Relaxed crystal structures

SnCl4·3H2O (P21/c), relaxed in r2SCAN+rVV10:
{"group": "P2_1/c", "cell": {"a": 6.247, "b": 10.924, "c": 11.774, "beta": 90.25}, "sites": [["Sn", "4e", 0.123, 0.2433, 0.3397], ["O", "4e", 0.0273, 0.6227, 0.7669], ["O", "4e", 0.0405, 0.6587, 0.5266], ["O", "4e", 0.3161, 0.7075, 0.9122], ["H", "4e", 0.0594, 0.1367, 0.0346], ["H", "4e", 0.055, 0.0523, 0.7066], ["H", "4e", 0.1397, 0.6461, 0.8232], ["H", "4e", 0.1582, 0.7062, 0.4894], ["H", "4e", 0.3986, 0.652, 0.9601], ["H", "4e", 0.4235, 0.7555, 0.8719], ["Cl", "4e", 0.2066, 0.6331, 0.1857], ["Cl", "4e", 0.2544, 0.0936, 0.4736], ["Cl", "4e", 0.2814, 0.1399, 0.1776], ["Cl", "4e", 0.4029, 0.1144, 0.865]]}

Si2O3Cl2 (R-3), relaxed in r2SCAN+rVV10:
{"group": "R-3", "cell": {"a": 12.051, "c": 12.857}, "sites": [["Si", "6c", 0, 0, 0.2093], ["Si", "18f", 0.2058, 0.2135, 0.0694], ["O", "18f", 0.1238, 0.1287, 0.1674], ["O", "18f", 0.2526, 0.1317, 0.0021], ["Cl", "6c", 0, 0, 0.3653], ["Cl", "18f", 0.359, 0.3758, 0.1199]]}

(CO2)3(BCl3) (R3), relaxed in r2SCAN+rVV10:
{"group": "R3", "cell": {"a": 10.439, "c": 7.706}, "sites": [["B", "3a", 0, 0, 0], ["Cl", "9b", 0.1822, 0.0373, -0.0017], ["C", "9b", 0.5448, 1.0584, -0.0806], ["O", "9b", 0.5107, 0.1429, 0.8726], ["O", "9b", 0.578, 0.9736, -0.0331]]}

(CO2)3(BCl3) (P1), relaxed in r2SCAN+rVV10:
{"group": "P1", "cell": {"a": 6.677, "b": 8.179, "c": 9.351, "alpha": 92.07, "beta": 93.3, "gamma": 110.93}, "sites": [["B", "1a", 0, 0, 0], ["B", "1a", 0.4827, 0.5368, 0.5324], ["C", "1a", 0.3089, 0.9411, 0.3259], ["C", "1a", 0.419, 0.6702, 0.0146], ["C", "1a", 0.4542, 0.962, 0.6956], ["C", "1a", 0.8361, 0.5076, 0.2079], ["C", "1a", 0.9102, 0.1267, 0.5498], ["C", "1a", 0.9625, 0.4338, 0.8033], ["O", "1a", 0.0394, 0.1239, 0.6373], ["O", "1a", 0.2089, 0.0178, 0.3735], ["O", "1a", 0.3289, 0.8408, 0.6314], ["O", "1a", 0.3509, 0.7561, 0.9452], ["O", "1a", 0.4089, 0.8645, 0.2789], ["O", "1a", 0.4854, 0.5819, 0.082], ["O", "1a", 0.582, 0.0832, 0.7581], ["O", "1a", 0.7134, 0.3727, 0.2339], ["O", "1a", 0.7783, 0.1282, 0.4639], ["O", "1a", 0.9536, 0.4663, 0.6839], ["O", "1a", 0.9606, 0.6427, 0.1828], ["O", "1a", 0.9717, 0.4007, 0.9228], ["Cl", "1a", 0.2691, 0.4475, 0.4037], ["Cl", "1a", 0.2709, 0.1324, 0.0111], ["Cl", "1a", 0.4626, 0.4638, 0.7061], ["Cl", "1a", 0.7209, 0.6967, 0.4882], ["Cl", "1a", 0.8315, 0.0362, 0.1214], ["Cl", "1a", 0.8972, 0.8297, 0.8671]]}

Si2OCl6 (C2/c), relaxed in r2SCAN+rVV10:
{"group": "C2/c", "cell": {"a": 16.191, "b": 6.143, "c": 10.266, "beta": 109.01}, "sites": [["O", "4e", 0, -0.0093, 0.25], ["Si", "8f", 0.094, 0.9048, 0.2483], ["Cl", "8f", 0.1755, 0.1615, 0.2755], ["Cl", "8f", 0.1414, 0.6866, 0.4017], ["Cl", "8f", 0.081, 0.7602, 0.0655]]}

(CO2)5(BCl3) (R3), relaxed in r2SCAN+rVV10:
{"group": "R3", "cell": {"a": 7.515, "c": 20.973}, "sites": [["B", "3a", 0, 0, 0.1661], ["Cl", "9b", 0.907, 0.7362, 0.1672], ["C", "3a", 0, 0, 0.9792], ["O", "3a", 0, 0, 0.0344], ["O", "3a", 0, 0, 0.9238], ["C", "3a", 0, 0, 0.4982], ["O", "3a", 0, 0, 0.4428], ["O", "3a", 0, 0, 0.5535], ["C", "9b", 0.4987, 0.0008, -0.0023], ["O", "9b", 0.3309, 0.9023, 0.9798], ["O", "9b", 0.6666, 0.0988, 0.0155]]}

(CO2)5(BCl3) (P1), relaxed in r2SCAN+rVV10:
{"group": "P1", "cell": {"a": 7.422, "b": 7.442, "c": 8.076, "alpha": 63.95, "beta": 89.76, "gamma": 61.12}, "sites": [["B", "1a", 0, 0.0001, -0.0001], ["C", "1a", 0.2359, 0.4536, 0.456], ["C", "1a", 0.2681, 0.8756, 0.5701], ["C", "1a", 0.3105, 0.3321, 0.9971], ["C", "1a", 0.732, 0.9351, 0.4767], ["C", "1a", 0.7465, 0.4313, 0.4497], ["O", "1a", 0.0844, 0.965, 0.527], ["O", "1a", 0.1815, 0.3205, 0.5037], ["O", "1a", 0.2715, 0.4368, 0.8316], ["O", "1a", 0.2899, 0.5876, 0.4072], ["O", "1a", 0.3494, 0.2283, 0.1626], ["O", "1a", 0.4517, 0.7858, 0.6137], ["O", "1a", 0.646, 0.0819, 0.5171], ["O", "1a", 0.717, 0.5101, 0.2854], ["O", "1a", 0.7749, 0.3534, 0.6137], ["O", "1a", 0.8185, 0.7882, 0.4364], ["Cl", "1a", 0.2492, 0.9244, 0.9549], ["Cl", "1a", 0.869, 0.2247, 0.0557], ["Cl", "1a", 0.8874, 0.842, 0.9987]]}

(CO2)(BCl3) (P63/mmc), relaxed in r2SCAN+rVV10:
{"group": "P6_3/mmc", "cell": {"a": 6.686, "c": 8.085}, "sites": [["B", "2c", "1/3", "2/3", 0.25], ["C", "2d", "1/3", "2/3", 0.75], ["O", "4f", "1/3", "2/3", 0.6065], ["Cl", "6h", 0.1829, 0.3658, 0.25]]}

Si2OCl6 (P21/c), relaxed in r2SCAN+rVV10:
{"group": "P2_1/c", "cell": {"a": 10.463, "b": 6.092, "c": 16.061, "beta": 111.51}, "sites": [["Si", "4e", 0.1507, 0.008, 0.3995], ["Si", "4e", 0.3395, 0.6556, 0.0868], ["O", "4e", 0.2521, 0.5037, 0.003], ["Cl", "4e", 0.0311, 0.1349, 0.6155], ["Cl", "4e", 0.1202, 0.173, 0.8646], ["Cl", "4e", 0.2228, 0.5901, 0.5979], ["Cl", "4e", 0.2361, 0.6506, 0.8222], ["Cl", "4e", 0.3983, 0.0315, 0.6982], ["Cl", "4e", 0.4931, 0.225, 0.9324]]}
